Relaxed surfaces of Nb2V4MnCrB4Si (P4/mcc)

Miller indices refer to the conventional cell with roughly a = 5.7 Å, c = 17.3 Å. A slab's termination, or an adsorbate's site, needn't be the most stable one. Unless it was free, the lattice is the bulk crystal's, which may come from another functional.

A (001) slab (32 B, 8 Cr, 8 Mn, 16 Nb, 8 Si and 32 V atoms), relaxed in r2SCAN with the first 52 atoms held:
104
Lattice="8.1461 0 0 0 8.1461 0 0 0 30.8795" pbc="T T F"
Nb 6.116 0.58 11.714
Nb 0.58 2.03 11.714
Nb 3.493 2.043 11.714
Nb 6.103 3.493 11.714
Nb 2.043 4.653 11.714
Nb 4.653 6.103 11.714
Nb 7.566 6.116 11.714
Nb 2.03 7.566 11.714
Cr 4.073 0 13.415
B 2.031 1.105 13.394
B 5.178 2.042 13.394
B 7.041 2.031 13.394
B 2.042 2.968 13.394
Cr 0 4.073 13.415
B 6.104 5.178 13.394
B 1.105 6.115 13.394
B 2.968 6.104 13.394
B 6.115 7.041 13.394
Mn 0 0 13.48
Mn 4.073 4.073 13.48
V 6.101 0.643 14.842
V 0.643 2.045 14.842
V 3.43 2.028 14.842
V 6.118 3.43 14.842
V 2.028 4.716 14.842
V 4.716 6.118 14.842
V 7.504 6.101 14.842
V 2.045 7.504 14.842
Si 0 0 16.037
Si 4.073 0 16.037
Si 0 4.073 16.037
Si 4.073 4.073 16.037
V 2.045 0.643 17.233
V 4.716 2.028 17.233
V 7.504 2.045 17.233
V 2.028 3.43 17.233
V 6.118 4.716 17.233
V 0.643 6.101 17.233
V 3.43 6.118 17.233
V 6.101 7.504 17.233
Mn 0 0 18.595
Mn 4.073 4.073 18.595
Cr 4.073 0 18.66
B 6.115 1.105 18.681
B 1.105 2.031 18.681
B 2.968 2.042 18.681
B 6.104 2.968 18.681
Cr 0 4.073 18.66
B 2.042 5.178 18.681
B 5.178 6.104 18.681
B 7.041 6.115 18.681
B 2.031 7.041 18.681
Si 0 0 7.434
Si 4.073 0 7.412
Si 0 4.073 7.412
Si 4.073 4.073 7.434
V 6.093 0.557 8.623
V 3.516 2.02 8.623
V 0.557 2.053 8.623
V 6.126 3.516 8.623
V 2.02 4.63 8.623
V 4.63 6.126 8.623
V 7.589 6.093 8.623
V 2.053 7.589 8.623
Mn 0 0 9.998
B 2.026 1.128 10.019
B 5.201 2.047 10.019
B 7.019 2.026 10.019
B 2.047 2.945 10.019
Mn 4.073 4.073 9.998
B 6.099 5.201 10.019
B 1.128 6.121 10.019
B 2.945 6.099 10.019
B 6.121 7.019 10.019
Cr 4.073 0 10.063
Cr 0 4.073 10.063
Nb 2.027 0.574 20.359
Nb 4.647 2.046 20.359
Nb 7.572 2.027 20.359
Nb 2.046 3.499 20.359
Nb 6.1 4.647 20.359
Nb 0.574 6.119 20.359
Nb 3.499 6.1 20.359
Nb 6.119 7.572 20.359
Cr 4.073 0 22.034
B 6.119 1.126 22.048
B 1.126 2.027 22.048
B 2.947 2.046 22.048
B 6.1 2.947 22.048
Cr 0 4.073 22.034
B 2.046 5.199 22.048
B 5.199 6.1 22.048
B 7.02 6.119 22.048
B 2.027 7.02 22.048
Mn 0 0 22.194
Mn 4.073 4.073 22.194
V 2.064 0.577 23.45
V 4.65 2.009 23.45
V 7.569 2.064 23.45
V 2.009 3.496 23.45
V 6.137 4.65 23.45
V 0.577 6.082 23.45
V 3.496 6.137 23.45
V 6.082 7.569 23.45

A (001) slab (32 B, 8 Cr, 8 Mn, 16 Nb, 8 Si and 32 V atoms), relaxed in r2SCAN with the first 60 atoms held:
104
Lattice="8.1461 0 0 0 8.1461 0 0 0 32.075" pbc="T T F"
Nb 6.116 0.58 11.714
Nb 0.58 2.03 11.714
Nb 3.493 2.043 11.714
Nb 6.103 3.493 11.714
Nb 2.043 4.653 11.714
Nb 4.653 6.103 11.714
Nb 7.566 6.116 11.714
Nb 2.03 7.566 11.714
Cr 4.073 0 13.415
B 2.031 1.105 13.394
B 5.178 2.042 13.394
B 7.041 2.031 13.394
B 2.042 2.968 13.394
Cr 0 4.073 13.415
B 6.104 5.178 13.394
B 1.105 6.115 13.394
B 2.968 6.104 13.394
B 6.115 7.041 13.394
Mn 0 0 13.48
Mn 4.073 4.073 13.48
V 6.101 0.643 14.842
V 0.643 2.045 14.842
V 3.43 2.028 14.842
V 6.118 3.43 14.842
V 2.028 4.716 14.842
V 4.716 6.118 14.842
V 7.504 6.101 14.842
V 2.045 7.504 14.842
Si 0 0 16.037
Si 4.073 0 16.037
Si 0 4.073 16.037
Si 4.073 4.073 16.037
V 2.045 0.643 17.233
V 4.716 2.028 17.233
V 7.504 2.045 17.233
V 2.028 3.43 17.233
V 6.118 4.716 17.233
V 0.643 6.101 17.233
V 3.43 6.118 17.233
V 6.101 7.504 17.233
Mn 0 0 18.595
Mn 4.073 4.073 18.595
Cr 4.073 0 18.66
B 6.115 1.105 18.681
B 1.105 2.031 18.681
B 2.968 2.042 18.681
B 6.104 2.968 18.681
Cr 0 4.073 18.66
B 2.042 5.178 18.681
B 5.178 6.104 18.681
B 7.041 6.115 18.681
B 2.031 7.041 18.681
Nb 2.03 0.58 20.361
Nb 4.653 2.043 20.361
Nb 7.566 2.03 20.361
Nb 2.043 3.493 20.361
Nb 6.103 4.653 20.361
Nb 0.58 6.116 20.361
Nb 3.493 6.103 20.361
Nb 6.116 7.566 20.361
Si 4.073 0 7.416
Si 0 4.073 7.416
V 6.112 0.575 8.639
V 0.575 2.034 8.639
V 3.498 2.039 8.64
V 6.107 3.498 8.64
V 2.039 4.648 8.64
V 4.648 6.107 8.64
V 7.571 6.112 8.639
V 2.034 7.571 8.639
Mn 0 0 9.92
Mn 4.073 4.073 9.92
Cr 4.073 0 10.034
B 2.037 1.123 10.023
B 5.196 2.036 10.023
B 7.023 2.037 10.023
B 2.036 2.95 10.023
Cr 0 4.073 10.034
B 6.11 5.196 10.023
B 1.123 6.109 10.023
B 2.95 6.11 10.023
B 6.109 7.023 10.023
Cr 4.073 0 22.038
Cr 0 4.073 22.038
Mn 0 0 22.144
B 6.128 1.127 22.054
B 1.127 2.018 22.054
B 2.946 2.055 22.054
B 6.091 2.946 22.054
Mn 4.073 4.073 22.144
B 2.055 5.2 22.054
B 5.2 6.091 22.054
B 7.019 6.128 22.054
B 2.018 7.019 22.054
V 2.075 0.574 23.443
V 4.647 1.998 23.443
V 7.572 2.075 23.443
V 1.998 3.499 23.443
V 6.148 4.647 23.443
V 0.574 6.071 23.443
V 3.499 6.148 23.443
V 6.071 7.572 23.443
Si 0 0 24.666
Si 4.073 4.073 24.666
